Relaxed structures from a DFT study of one Mg atom on free-standing monolayer GaSe with one Se vacancy in the upper face

They can include metastable forms and reference structures, such as a clean host or a free molecule. Learned potentials proposed many of the starting structures, and made any amorphous part.

A slab (Ga32MgSe31), relaxed in r2SCAN+rVV10:
64
Lattice="15.0029 0 0 -7.5014 12.9929 0 0 0 19" pbc="T T F"
Se 3.662 12.929 6.774
Se 7.478 0.002 6.943
Se 0.08 0.065 6.855
Se -1.848 3.267 6.903
Se 5.682 3.286 6.943
Se 3.768 6.532 6.946
Se 1.821 9.715 6.95
Se 5.597 9.778 6.898
Se 3.751 0.042 7.004
Se 1.942 3.242 7.013
Se 9.412 3.269 6.966
Se -3.757 6.505 7.023
Se -0.008 6.473 6.955
Se 7.53 6.542 6.97
Se -1.907 9.744 6.959
Se -5.628 9.789 6.988
Ga 13.074 1.021 7.869
Ga 9.39 1.065 8.048
Ga 5.639 1.125 8.115
Ga 0.04 4.309 8.108
Ga 11.312 4.311 8.11
Ga 3.818 4.374 8.111
Ga 7.54 4.373 8.118
Ga -1.858 7.587 8.133
Ga 1.863 7.555 8.112
Ga 5.639 7.637 8.093
Ga -0.037 10.827 8.107
Ga 3.705 10.822 8.061
Ga -3.746 10.869 8.146
Ga 7.465 10.912 8.056
Ga 9.378 7.639 8.159
Ga 1.882 1.091 8.261
Ga 13.055 0.517 10.227
Ga 5.686 1.145 10.538
Ga 9.373 1.072 10.485
Ga 0.099 4.245 10.533
Ga 3.884 4.43 10.531
Ga 1.845 7.523 10.546
Ga 5.655 7.664 10.527
Ga -0.071 10.821 10.54
Ga 3.633 10.762 10.518
Ga 7.14 11.275 10.452
Ga 11.295 4.275 10.554
Ga 7.572 4.4 10.551
Ga -1.868 7.567 10.561
Ga 9.344 7.731 10.591
Ga -3.787 10.893 10.575
Ga 1.915 1.055 10.773
Se 13.315 2.839 11.544
Se 9.188 10.012 11.62
Se 7.529 0.008 11.679
Se 9.428 3.226 11.694
Se 5.721 3.31 11.715
Se 2.051 3.375 11.704
Se -0.026 6.41 11.709
Se 11.253 6.484 11.696
Se 3.799 6.581 11.7
Se 7.514 6.57 11.72
Se -1.931 9.731 11.721
Se 1.782 9.692 11.69
Se 5.564 9.818 11.695
Se 3.664 12.925 11.683
Se 3.907 0.038 11.76
Mg -0.173 0.687 12.226

A slab (Ga32MgSe31), relaxed in r2SCAN+rVV10:
64
Lattice="15.0029 0 0 -7.5014 12.9929 0 0 0 19" pbc="T T F"
Se 1.845 3.367 6.772
Se -1.852 3.267 6.896
Se 7.486 6.439 6.942
Se 3.744 6.526 6.942
Se 11.254 6.474 6.945
Se -0.018 6.568 6.948
Se 7.498 12.9 6.853
Se -3.768 12.97 6.901
Se 7.492 0.011 7.022
Se 5.606 3.217 6.965
Se 9.382 3.211 6.969
Se 5.643 9.734 7.004
Se 9.318 9.7 7.012
Se -1.911 9.773 6.954
Se 1.871 9.783 6.958
Se 3.77 12.982 6.987
Ga 1.829 1.17 7.866
Ga 3.708 4.339 8.047
Ga 5.558 1.05 8.109
Ga 13.199 1.083 8.054
Ga 7.499 4.286 8.117
Ga 11.276 4.3 8.092
Ga -0.002 4.383 8.059
Ga 9.361 7.509 8.11
Ga -1.91 7.611 8.111
Ga 1.874 7.622 8.106
Ga 5.637 7.557 8.115
Ga -3.81 10.813 8.107
Ga -0.021 10.818 8.132
Ga 3.765 10.812 8.145
Ga 9.408 1.062 8.158
Ga 7.486 10.828 8.261
Ga 1.403 1.436 10.224
Ga 13.677 1.181 10.45
Ga 3.723 4.349 10.484
Ga 11.293 4.273 10.525
Ga -0.018 4.476 10.516
Ga 9.376 7.424 10.53
Ga 5.631 7.506 10.538
Ga -1.928 7.644 10.545
Ga 1.885 7.654 10.539
Ga -3.895 10.793 10.532
Ga 9.506 1.045 10.589
Ga 5.537 1.083 10.553
Ga 7.506 4.246 10.55
Ga -0.034 10.837 10.56
Ga 3.806 10.836 10.573
Ga 7.438 10.818 10.774
Se 3.282 0.051 11.542
Se 11.559 0.04 11.618
Se 7.471 0.015 11.694
Se 5.561 3.225 11.693
Se 9.415 3.211 11.719
Se -1.8 3.275 11.693
Se 1.84 3.365 11.679
Se 7.487 6.393 11.714
Se 11.282 6.422 11.699
Se 3.724 6.478 11.678
Se -0.019 6.614 11.689
Se 9.38 9.539 11.703
Se -1.957 9.82 11.708
Se 1.872 9.81 11.72
Se 5.561 9.6 11.759
Mg -6.841 12.812 12.228

A slab (Ga32MgSe31), relaxed in r2SCAN+rVV10:
64
Lattice="15.0029 0 0 -7.5014 12.9929 0 0 0 19" pbc="T T F"
Se 0.153 0.145 6.674
Se 1.904 3.482 6.897
Se -3.578 12.939 6.927
Se 5.657 3.262 7.159
Se -0.026 6.533 7.174
Se 3.803 6.6 7.231
Se -1.86 9.726 7.192
Se 9.37 9.722 7.156
Se 0.111 12.987 7.228
Se 9.399 3.209 7.28
Se 13.128 3.16 7.345
Se 7.481 6.5 7.264
Se 11.23 6.46 7.257
Se 1.924 9.772 7.296
Se 5.675 9.819 7.364
Se 3.832 12.954 7.385
Ga 2.065 1.245 7.892
Ga -3.758 10.858 8.248
Ga 7.631 11.111 8.161
Ga 13.43 0.893 8.302
Ga 5.656 1.06 8.259
Ga 0.047 4.351 8.288
Ga 3.744 4.367 8.25
Ga 7.503 4.311 8.387
Ga -1.891 7.575 8.372
Ga 1.858 7.579 8.37
Ga 9.357 7.584 8.396
Ga -0.005 10.825 8.381
Ga 9.431 1.068 8.489
Ga 11.245 4.304 8.458
Ga 5.659 7.627 8.465
Ga 3.777 10.811 8.558
Ga 7.488 12.677 10.062
Ga 1.919 1.111 10.313
Ga 5.558 1.044 10.691
Ga -0.038 4.315 10.722
Ga 3.663 4.256 10.682
Ga -3.895 10.853 10.683
Ga 7.463 4.279 10.816
Ga 1.785 7.53 10.793
Ga -1.947 7.565 10.8
Ga 9.282 7.563 10.827
Ga -0.117 10.802 10.805
Ga 9.324 1.024 10.925
Ga 11.199 4.32 10.884
Ga 5.549 7.485 10.895
Ga 3.612 10.754 11.004
Mg 13.001 0.969 11.207
Ga 7.097 10.857 11.514
Se 3.593 0.038 11.754
Se 1.798 3.091 11.767
Se 5.537 3.196 11.872
Se 3.636 6.367 11.93
Se -0.069 6.453 11.94
Se -2.043 9.757 11.905
Se 9.251 9.765 11.95
Se 9.32 3.219 12.033
Se -1.873 3.333 12.001
Se 7.454 6.433 12.011
Se 11.174 6.519 11.987
Se 1.687 9.651 12.011
Se -0.139 12.968 11.957
Se 3.525 12.846 12.249
Se 5.316 9.497 12.326

A slab (Ga32MgSe31), relaxed in r2SCAN+rVV10:
64
Lattice="15.0029 0 0 -7.5014 12.9929 0 0 0 19" pbc="T T F"
Mg -0.087 2.174 6.547
Se -5.569 9.681 7.423
Se 5.535 9.668 7.434
Se -7.396 12.897 7.474
Se 3.787 0.032 7.573
Se 5.638 3.24 7.596
Se 9.417 3.234 7.632
Se -3.73 6.48 7.603
Se -0.033 6.505 7.63
Se 3.706 6.475 7.574
Se 7.506 6.464 7.576
Se -1.877 9.771 7.591
Se 1.863 9.762 7.598
Se 7.563 0.035 7.658
Se 11.348 -0.001 7.696
Se 1.842 3.303 7.68
Se 13.142 3.191 7.97
Ga 5.606 7.564 8.691
Ga 9.381 7.595 8.712
Ga 7.486 10.464 8.701
Ga -3.79 10.835 8.706
Ga 5.644 1.071 8.792
Ga 9.457 1.077 8.847
Ga 7.521 4.314 8.764
Ga 3.865 4.387 8.803
Ga -1.895 7.628 8.791
Ga 1.853 7.61 8.768
Ga -0.003 10.841 8.778
Ga 3.775 10.779 8.784
Ga 1.936 1.019 8.893
Ga 11.109 4.433 8.919
Ga 13.262 0.832 9.03
Ga 0.035 4.471 8.998
Ga 5.595 7.544 11.127
Ga -3.889 10.922 11.141
Ga 7.222 10.932 11.11
Ga 5.555 1.089 11.226
Ga 3.7 4.313 11.237
Ga 7.533 4.298 11.196
Ga 1.837 7.642 11.204
Ga -1.927 7.68 11.228
Ga 9.32 7.684 11.153
Ga 3.773 10.835 11.232
Ga -0.035 10.878 11.204
Ga 14.036 0.305 11.28
Ga 9.565 1.076 11.278
Ga 1.415 1.183 11.338
Ga -0.067 4.444 11.427
Ga 11.316 4.371 11.354
Se 9.201 9.884 12.243
Se 7.528 0.045 12.337
Se 3.545 0.079 12.283
Se 5.616 3.266 12.346
Se 3.716 6.5 12.301
Se 7.488 6.494 12.277
Se 1.846 9.8 12.35
Se -1.983 9.871 12.316
Se 4.042 12.986 12.317
Se -1.868 3.279 12.406
Se 9.398 3.253 12.405
Se -3.821 6.627 12.358
Se -0.039 6.671 12.428
Se 5.569 9.617 12.358
Se 1.856 3.337 12.453

A slab (Ga32MgSe31), relaxed in r2SCAN+rVV10:
64
Lattice="15.0029 0 0 -7.5014 12.9929 0 0 0 19" pbc="T T F"
Mg 7.502 10.748 6.202
Se 7.505 12.893 7.93
Se 3.749 0.004 8.017
Se 11.26 0.002 8.032
Se -1.851 3.235 8.025
Se 1.852 3.247 8.01
Se 5.618 3.231 8.026
Se 9.387 3.229 8.029
Se -0.003 6.512 8.02
Se 3.741 6.483 8.031
Se 7.501 6.451 8.013
Se 11.259 6.478 8.034
Se 5.631 9.724 8.04
Se 9.367 9.721 8.04
Se -1.882 9.754 8.01
Se 1.876 9.754 8.012
Se 7.503 0.01 8.056
Ga 1.855 1.071 9.186
Ga 5.612 1.077 9.206
Ga 9.392 1.076 9.212
Ga 13.159 1.058 9.203
Ga 0.001 4.349 9.202
Ga 3.732 4.304 9.182
Ga 7.502 4.284 9.19
Ga 11.272 4.3 9.19
Ga 5.634 7.516 9.188
Ga 9.367 7.514 9.191
Ga -1.874 7.593 9.186
Ga 1.868 7.593 9.185
Ga -0.003 10.826 9.187
Ga 3.719 10.847 9.201
Ga -3.725 10.852 9.192
Ga 7.498 10.806 9.355
Ga 13.677 1.021 11.622
Ga 1.366 1.071 11.611
Ga 5.519 1.07 11.639
Ga 9.483 1.067 11.645
Ga 3.717 4.301 11.613
Ga 7.504 4.285 11.624
Ga 11.29 4.292 11.621
Ga -0.002 4.397 11.641
Ga -1.888 7.624 11.617
Ga 1.876 7.622 11.617
Ga 5.641 7.582 11.623
Ga 9.354 7.587 11.625
Ga -0.008 10.844 11.618
Ga 3.803 10.846 11.637
Ga -3.821 10.854 11.627
Ga 7.471 11.086 11.803
Se 3.493 0.044 12.689
Se 7.498 0.017 12.749
Se 11.504 0.035 12.694
Se -3.749 6.493 12.746
Se 3.742 6.492 12.744
Se -1.823 3.229 12.765
Se 5.601 3.237 12.781
Se 9.402 3.234 12.786
Se 1.833 3.252 12.771
Se 7.499 6.463 12.766
Se -0.006 6.569 12.782
Se 5.631 9.728 12.798
Se 9.344 9.748 12.784
Se -1.91 9.797 12.765
Se 1.889 9.791 12.769

A slab (Ga32MgSe31), relaxed in r2SCAN+rVV10:
64
Lattice="15.0029 0 0 -7.5014 12.9929 0 0 0 19" pbc="T T F"
Mg 5.535 11.846 5.564
Se 0.034 0.017 8.418
Se 11.264 0.008 8.64
Se -1.848 3.266 8.646
Se 0.025 6.515 8.647
Se 5.641 9.746 8.64
Se -5.595 9.755 8.646
Se -1.845 9.753 8.647
Se 1.89 9.75 8.642
Se 3.782 0.009 8.653
Se 7.525 0.016 8.69
Se 1.902 3.267 8.653
Se 5.655 3.262 8.676
Se 9.397 3.261 8.674
Se -3.73 6.506 8.686
Se 3.779 6.505 8.689
Se 7.525 6.503 8.674
Ga 1.842 1.061 9.73
Ga 13.218 1.053 9.716
Ga 7.524 10.916 9.715
Ga 5.64 1.097 9.832
Ga 9.408 1.1 9.836
Ga 3.772 4.332 9.832
Ga 7.528 4.343 9.841
Ga 11.281 4.329 9.827
Ga 0.026 4.354 9.806
Ga -1.843 7.595 9.821
Ga 1.892 7.594 9.822
Ga 5.659 7.593 9.836
Ga 9.392 7.601 9.827
Ga -3.715 10.834 9.806
Ga 0.024 10.83 9.822
Ga 3.761 10.831 9.797
Ga 13.428 0.925 12.168
Ga 1.66 0.956 12.178
Ga 0.025 4.334 12.235
Ga -3.733 10.843 12.234
Ga 3.777 10.84 12.227
Ga 7.517 11.159 12.168
Ga 5.607 1.098 12.262
Ga 9.443 1.101 12.264
Ga 3.757 4.303 12.262
Ga 7.53 4.344 12.276
Ga 11.3 4.297 12.258
Ga -1.845 7.594 12.254
Ga 1.892 7.593 12.255
Ga 5.677 7.622 12.264
Ga 9.374 7.633 12.258
Ga 0.023 10.831 12.255
Se 11.41 0.019 13.34
Se -1.789 3.129 13.341
Se -5.684 9.874 13.341
Se 5.723 9.867 13.34
Se 3.649 0.02 13.358
Se 7.525 0.01 13.401
Se 1.844 3.146 13.358
Se 5.643 3.255 13.432
Se 9.414 3.258 13.435
Se -3.728 6.507 13.391
Se 0.023 6.493 13.414
Se 3.773 6.507 13.401
Se 7.531 6.52 13.436
Se -1.865 9.762 13.414
Se 1.91 9.762 13.413

A slab (Ga32MgSe31), relaxed in r2SCAN+rVV10:
64
Lattice="15.0029 0 0 -7.5014 12.9929 0 0 0 19" pbc="T T F"
Mg 5.578 11.981 6.55
Se 1.897 3.368 7.429
Se -3.664 12.973 7.415
Se -7.363 12.953 7.472
Se 9.409 3.22 7.631
Se 5.657 3.26 7.573
Se -0.021 6.498 7.596
Se 3.747 6.546 7.571
Se 7.516 6.49 7.593
Se -1.898 9.732 7.589
Se 9.368 9.696 7.567
Se 1.852 9.769 7.629
Se 0.024 12.983 7.601
Se -1.827 3.166 7.696
Se 11.253 6.425 7.655
Se 5.565 9.749 7.686
Se 11.311 0.016 7.969
Ga 5.613 1.071 8.709
Ga 2.191 1.282 8.697
Ga 3.755 4.355 8.689
Ga -3.777 10.857 8.7
Ga 0.055 4.334 8.782
Ga 7.526 4.323 8.763
Ga 11.297 4.265 8.846
Ga 5.636 7.45 8.8
Ga -1.889 7.574 8.776
Ga 1.837 7.582 8.767
Ga 9.397 7.569 8.788
Ga -0.052 10.82 8.789
Ga 9.216 1.155 8.919
Ga 7.593 10.811 8.892
Ga 13.414 1.093 9.029
Ga 3.645 10.727 8.998
Ga 5.507 1.078 11.15
Ga 1.646 1.271 11.105
Ga 3.765 4.375 11.124
Ga -3.902 10.9 11.136
Ga 0.004 4.306 11.23
Ga 7.546 4.319 11.195
Ga -1.937 7.584 11.203
Ga 1.802 7.58 11.203
Ga 5.616 7.631 11.234
Ga 9.337 7.637 11.223
Ga -0.113 10.821 11.226
Ga 14.256 0.683 11.28
Ga 11.352 4.171 11.278
Ga 7.182 11.178 11.337
Ga 9.375 1.005 11.354
Ga 3.619 10.83 11.428
Se 3.542 0.082 12.241
Se -1.724 2.998 12.316
Se 5.621 3.261 12.275
Se -0.063 6.493 12.348
Se 3.73 6.523 12.299
Se 7.482 6.497 12.344
Se 11.226 6.451 12.336
Se -2.04 9.775 12.313
Se 9.204 9.883 12.279
Se 9.383 3.227 12.404
Se 1.958 3.36 12.354
Se 1.705 9.689 12.427
Se -0.149 12.988 12.356
Se 3.728 12.971 12.407
Se 5.539 9.716 12.45

A slab (Ga32MgSe31), relaxed in r2SCAN+rVV10:
64
Lattice="15.0029 0 0 -7.5014 12.9929 0 0 0 19" pbc="T T F"
Se 1.835 3.371 6.946
Se -5.556 9.644 6.877
Se 5.499 9.717 6.945
Se -3.629 12.981 6.877
Se 3.711 6.519 7.03
Se 7.568 0.025 7.107
Se 5.614 3.268 7.083
Se 11.264 6.425 7.107
Se -0.041 6.491 7.118
Se 7.477 6.496 7.083
Se -1.883 9.748 7.076
Se 1.859 9.782 7.118
Se 11.313 0.023 7.239
Se 9.401 3.234 7.185
Se 13.137 3.183 7.239
Se -7.338 12.898 7.54
Ga -3.804 10.857 8.13
Ga 5.641 1.075 8.196
Ga 2.248 1.291 8.164
Ga 3.706 4.371 8.194
Ga 1.851 7.592 8.228
Ga 5.568 7.597 8.194
Ga 9.391 7.569 8.196
Ga 7.507 10.4 8.164
Ga 0.014 4.334 8.311
Ga 7.486 4.339 8.257
Ga -1.907 7.592 8.254
Ga -0.027 10.848 8.254
Ga 3.754 10.813 8.312
Ga 9.39 1.081 8.365
Ga 11.26 4.32 8.365
Ga 13.158 1.065 8.47
Ga 14.9 0.059 10.131
Ga 5.52 1.094 10.633
Ga 1.917 1.345 10.564
Ga 3.697 4.383 10.637
Ga 5.553 7.599 10.637
Ga 9.313 7.665 10.633
Ga 7.294 10.66 10.564
Ga -3.892 10.908 10.578
Ga 7.47 4.348 10.679
Ga -1.949 7.635 10.679
Ga 1.824 7.608 10.652
Ga -0.086 10.863 10.679
Ga 9.298 1.067 10.805
Ga -0.037 4.389 10.76
Ga 11.226 4.406 10.805
Ga 3.681 10.829 10.761
Mg 12.781 1.282 11.195
Se 3.615 0.054 11.783
Se 5.563 3.27 11.78
Se 3.699 6.526 11.812
Se 7.451 6.539 11.78
Se -0.047 6.591 11.833
Se 1.769 9.737 11.833
Se -2.015 9.825 11.772
Se 9.262 9.834 11.783
Se 7.355 0.024 11.857
Se 9.324 3.278 11.899
Se 1.871 3.354 11.906
Se 11.157 6.61 11.856
Se 5.532 9.695 11.906
Se -1.89 3.547 12.123
Se 3.484 12.856 12.123

A slab (Ga32MgSe31), relaxed in r2SCAN+rVV10:
64
Lattice="15.0029 0 0 -7.5014 12.9929 0 0 0 19" pbc="T T F"
Se -7.304 12.868 6.945
Se 3.832 0.003 7.091
Se 1.865 3.308 7.149
Se -1.852 3.427 7.104
Se -5.569 9.663 7.052
Se 5.565 9.712 7.132
Se 3.611 12.892 7.1
Se 7.49 0.016 7.218
Se 9.41 3.23 7.235
Se 5.642 3.254 7.182
Se -0.006 6.536 7.207
Se 3.726 6.504 7.161
Se 7.506 6.478 7.18
Se 11.237 6.495 7.227
Se 1.846 9.739 7.218
Se -1.883 9.75 7.172
Mg 13.197 1.05 7.925
Ga 1.919 1.07 8.174
Ga 7.549 10.756 8.151
Ga 5.615 1.089 8.343
Ga 3.759 4.343 8.313
Ga -0.003 4.366 8.347
Ga 5.615 7.561 8.308
Ga 9.367 7.594 8.335
Ga -3.784 10.84 8.265
Ga -0.03 10.837 8.349
Ga 3.738 10.822 8.349
Ga 9.397 1.045 8.362
Ga 7.52 4.321 8.352
Ga 11.296 4.327 8.366
Ga -1.893 7.603 8.351
Ga 1.867 7.587 8.35
Ga 5.582 12.683 10.398
Ga -0.743 1.792 10.524
Ga 1.785 1.229 10.605
Ga 7.321 10.789 10.576
Ga 3.786 4.37 10.743
Ga 5.605 7.517 10.739
Ga -3.877 10.895 10.702
Ga 9.407 1.038 10.799
Ga 5.548 1.108 10.772
Ga 7.537 4.31 10.782
Ga 11.297 4.336 10.802
Ga 0.041 4.522 10.816
Ga 1.852 7.598 10.776
Ga 9.313 7.649 10.766
Ga -1.943 7.651 10.779
Ga 3.627 10.705 10.819
Ga -0.096 10.86 10.777
Se 7.439 0.025 11.932
Se 3.561 0.068 11.866
Se 9.421 3.221 11.94
Se 1.91 3.328 11.909
Se 5.627 3.266 11.933
Se 3.727 6.505 11.938
Se 7.491 6.486 11.926
Se 11.195 6.551 11.923
Se 5.579 9.655 11.909
Se -2.01 9.825 11.916
Se 9.218 9.881 11.871
Se -0.038 6.62 11.98
Se 1.758 9.731 11.969
Se 3.73 12.88 12.017
Se -1.792 3.385 12.055

A slab (Ga32MgSe31), relaxed in r2SCAN+rVV10:
64
Lattice="15.0029 0 0 -7.5014 12.9929 0 0 0 19" pbc="T T F"
Se -1.867 3.356 6.77
Se 1.83 3.257 6.892
Se 7.495 6.427 6.941
Se 3.727 6.464 6.943
Se 11.237 6.514 6.942
Se -0.004 6.557 6.947
Se 7.483 12.889 6.853
Se 3.747 12.959 6.901
Se 7.489 -0.001 7.021
Se 5.598 3.2 6.967
Se 9.375 3.205 6.964
Se 5.664 9.689 7.013
Se 9.336 9.723 7.005
Se -1.893 9.771 6.956
Se 1.889 9.762 6.952
Se -3.791 12.97 6.983
Ga 13.152 1.159 7.866
Ga 1.782 1.073 8.049
Ga 11.273 4.327 8.045
Ga 9.423 1.039 8.107
Ga 3.704 4.29 8.089
Ga 7.483 4.275 8.116
Ga -0.02 4.372 8.057
Ga 5.62 7.498 8.109
Ga 9.344 7.545 8.114
Ga -1.896 7.61 8.105
Ga 1.888 7.601 8.109
Ga -3.787 10.801 8.144
Ga -0.001 10.807 8.13
Ga 3.788 10.802 8.106
Ga 5.572 1.05 8.155
Ga 7.495 10.819 8.263
Ga 13.582 1.422 10.224
Ga 1.31 1.169 10.446
Ga 7.475 4.234 10.549
Ga 3.688 4.263 10.523
Ga 11.258 4.336 10.483
Ga -0.004 4.464 10.514
Ga 5.605 7.411 10.529
Ga 9.35 7.493 10.537
Ga -1.907 7.642 10.538
Ga 1.906 7.633 10.543
Ga 3.873 10.782 10.531
Ga 5.476 1.034 10.587
Ga 9.445 1.071 10.552
Ga -3.828 10.823 10.572
Ga 0.011 10.825 10.558
Ga 7.54 10.804 10.776
Se 11.699 0.04 11.541
Se 3.422 0.028 11.616
Se 7.509 0.004 11.692
Se 5.566 3.199 11.716
Se 9.419 3.213 11.692
Se 1.779 3.263 11.691
Se -1.861 3.354 11.678
Se 3.698 6.41 11.697
Se 7.494 6.381 11.714
Se 11.258 6.466 11.677
Se -0.003 6.602 11.687
Se 5.599 9.525 11.703
Se -1.894 9.798 11.719
Se 1.934 9.809 11.707
Se 9.42 9.588 11.758
Mg 6.817 12.798 12.23

A slab (Ga32MgSe31), relaxed in r2SCAN+rVV10:
64
Lattice="15.0029 0 0 -7.5014 12.9929 0 0 0 19" pbc="T T F"
Se 7.432 12.772 6.677
Se -5.514 9.606 6.929
Se 5.418 9.587 6.902
Se 3.746 0 7.158
Se 3.666 6.383 7.231
Se 7.484 6.446 7.159
Se 11.291 6.386 7.228
Se -1.873 9.723 7.192
Se 1.809 9.732 7.175
Se 7.5 0.02 7.258
Se 11.307 0.025 7.345
Se 5.592 3.246 7.264
Se 9.4 3.23 7.281
Se -0.021 6.424 7.295
Se -1.823 3.181 7.384
Se 1.814 3.153 7.359
Ga 7.436 10.566 7.896
Ga 1.675 0.815 8.163
Ga -3.802 10.802 8.25
Ga 13.421 0.899 8.3
Ga 5.571 7.549 8.252
Ga 9.39 7.548 8.26
Ga 3.736 10.76 8.291
Ga 5.591 1.08 8.397
Ga 7.498 4.323 8.387
Ga -1.896 7.567 8.381
Ga 1.846 7.576 8.369
Ga -0.026 10.825 8.373
Ga 9.375 1.084 8.459
Ga 3.704 4.26 8.462
Ga 11.27 4.275 8.487
Ga 0.008 4.299 8.555
Ga 0.245 0.151 10.06
Ga 7.478 10.756 10.318
Ga 9.355 7.639 10.692
Ga 5.627 7.673 10.684
Ga 3.725 10.848 10.725
Ga -3.865 10.92 10.685
Ga 5.572 1.154 10.828
Ga 7.507 4.372 10.816
Ga -1.932 7.674 10.805
Ga 1.852 7.662 10.793
Ga -0.045 10.877 10.801
Ga 9.338 1.115 10.884
Ga 3.773 4.425 10.892
Ga 11.256 4.386 10.924
Ga -0.026 4.467 11.001
Mg 13.141 1.224 11.204
Ga 1.631 1.398 11.508
Se 9.244 9.843 11.757
Se 5.702 9.869 11.77
Se 3.784 6.639 11.93
Se 7.481 6.58 11.873
Se 1.856 9.805 11.941
Se -1.989 9.864 11.907
Se 7.422 0.038 11.987
Se 3.651 0.078 11.952
Se 5.637 3.303 12.01
Se 9.353 3.293 12.032
Se 11.184 6.609 11.957
Se -0.034 6.685 12.01
Se 3.657 12.928 12.003
Se -1.881 3.494 12.245
Se 1.914 3.619 12.323

A slab (Ga32MgSe31), relaxed in r2SCAN+rVV10:
64
Lattice="15.0029 0 0 -7.5014 12.9929 0 0 0 19" pbc="T T F"
Se 7.4 0.012 6.6
Se 1.836 3.298 6.576
Se 9.313 3.283 6.567
Se -0.059 6.563 6.627
Se 11.19 6.579 6.599
Se 1.787 9.762 6.627
Se 5.564 9.754 6.576
Se 3.673 0.034 6.692
Se 5.57 3.268 6.717
Se 3.69 6.532 6.684
Se 7.456 6.535 6.717
Se -1.983 9.806 6.735
Se 9.307 9.794 6.693
Se 11.249 0.034 6.82
Se 13.096 3.235 6.817
Ga 9.281 1.101 7.712
Ga 11.188 4.405 7.711
Ga 5.583 1.08 7.84
Ga 7.488 4.339 7.813
Ga -0.011 4.395 7.773
Ga 3.669 4.365 7.824
Ga -1.94 7.602 7.809
Ga 1.796 7.625 7.817
Ga 5.556 7.633 7.824
Ga 9.357 7.617 7.841
Ga 3.688 10.804 7.771
Ga -0.053 10.871 7.81
Se 14.93 0.043 7.946
Ga -3.863 10.892 7.901
Ga 2.113 1.351 8.037
Ga 7.387 10.489 8.037
Mg 12.726 1.316 8.573
Ga 9.285 1.149 10.145
Ga 11.152 4.373 10.143
Ga 7.499 4.332 10.245
Ga 0.11 4.415 10.205
Ga -1.929 7.588 10.242
Ga 3.729 10.689 10.203
Ga -0.037 10.866 10.243
Ga 5.628 1.078 10.287
Ga 3.713 4.376 10.268
Ga 1.812 7.614 10.259
Ga 5.567 7.588 10.268
Ga 9.381 7.577 10.288
Ga -3.845 10.882 10.34
Ga 2.067 1.38 10.47
Ga 7.336 10.516 10.47
Ga -7.33 12.897 10.492
Se 11.468 0.081 10.781
Se 13.166 3.018 10.784
Se 7.544 0.019 11.44
Se 9.386 3.243 11.415
Se 5.61 3.273 11.395
Se 11.255 6.448 11.44
Se -0.064 6.533 11.429
Se 3.696 6.528 11.411
Se 7.47 6.497 11.394
Se -1.921 9.769 11.389
Se 1.81 9.78 11.429
Se 3.816 0.028 11.571
Se 1.886 3.471 11.632
Se 5.436 9.623 11.632
Se 9.382 9.675 11.569
Ga 13.374 0.93 12.433

A slab (Ga32MgSe31), relaxed in r2SCAN+rVV10:
64
Lattice="15.0029 0 0 -7.5014 12.9929 0 0 0 19" pbc="T T F"
Se 7.589 12.656 6.597
Se 5.423 9.576 6.94
Se -5.501 9.583 7.024
Se 7.466 6.456 7.227
Se 1.765 9.69 7.216
Se 3.584 12.936 7.169
Se 7.389 0.016 7.288
Se 5.549 3.238 7.342
Se 9.348 3.256 7.286
Se 3.641 6.376 7.311
Se 11.257 6.426 7.272
Se -1.904 9.731 7.269
Se 3.664 0.025 7.36
Se 1.772 3.155 7.414
Se -1.87 3.306 7.412
Se -0.035 6.446 7.361
Mg 13.311 0.854 7.927
Ga 7.448 10.577 7.93
Ga 1.517 0.828 8.243
Ga 3.695 10.773 8.242
Ga 9.374 7.545 8.344
Ga 5.551 7.552 8.31
Ga 9.319 1.07 8.388
Ga 7.461 4.328 8.435
Ga -1.919 7.57 8.443
Ga 1.822 7.575 8.446
Ga -3.819 10.793 8.365
Ga -0.046 10.829 8.415
Ga 5.552 1.086 8.505
Ga 3.664 4.251 8.536
Ga 11.221 4.309 8.486
Ga -0.023 4.317 8.592
Ga 0.22 0.201 10.279
Ga 7.484 10.787 10.357
Ga 5.619 7.677 10.74
Ga 3.764 10.861 10.675
Ga 9.331 1.159 10.816
Ga 9.35 7.64 10.774
Ga -3.829 10.888 10.801
Ga -0.025 10.881 10.843
Ga 5.629 1.164 10.928
Ga 13.173 1.303 10.929
Ga 7.48 4.389 10.865
Ga 11.194 4.415 10.914
Ga -1.923 7.655 10.871
Ga 1.86 7.667 10.869
Ga 0.006 4.446 11.036
Ga 3.758 4.415 10.969
Ga 1.786 1.326 11.618
Se 11.312 0.064 11.847
Se 9.236 9.848 11.835
Se 5.695 9.888 11.793
Se 7.469 6.586 11.945
Se 7.515 0.042 12.035
Se 9.339 3.288 12.046
Se 3.784 6.636 12
Se 11.193 6.592 12.033
Se -1.939 9.837 11.992
Se 1.908 9.858 11.969
Se 3.777 0.031 12.112
Se 5.637 3.319 12.097
Se -0.032 6.654 12.085
Se -1.914 3.369 12.17
Se 1.909 3.581 12.403
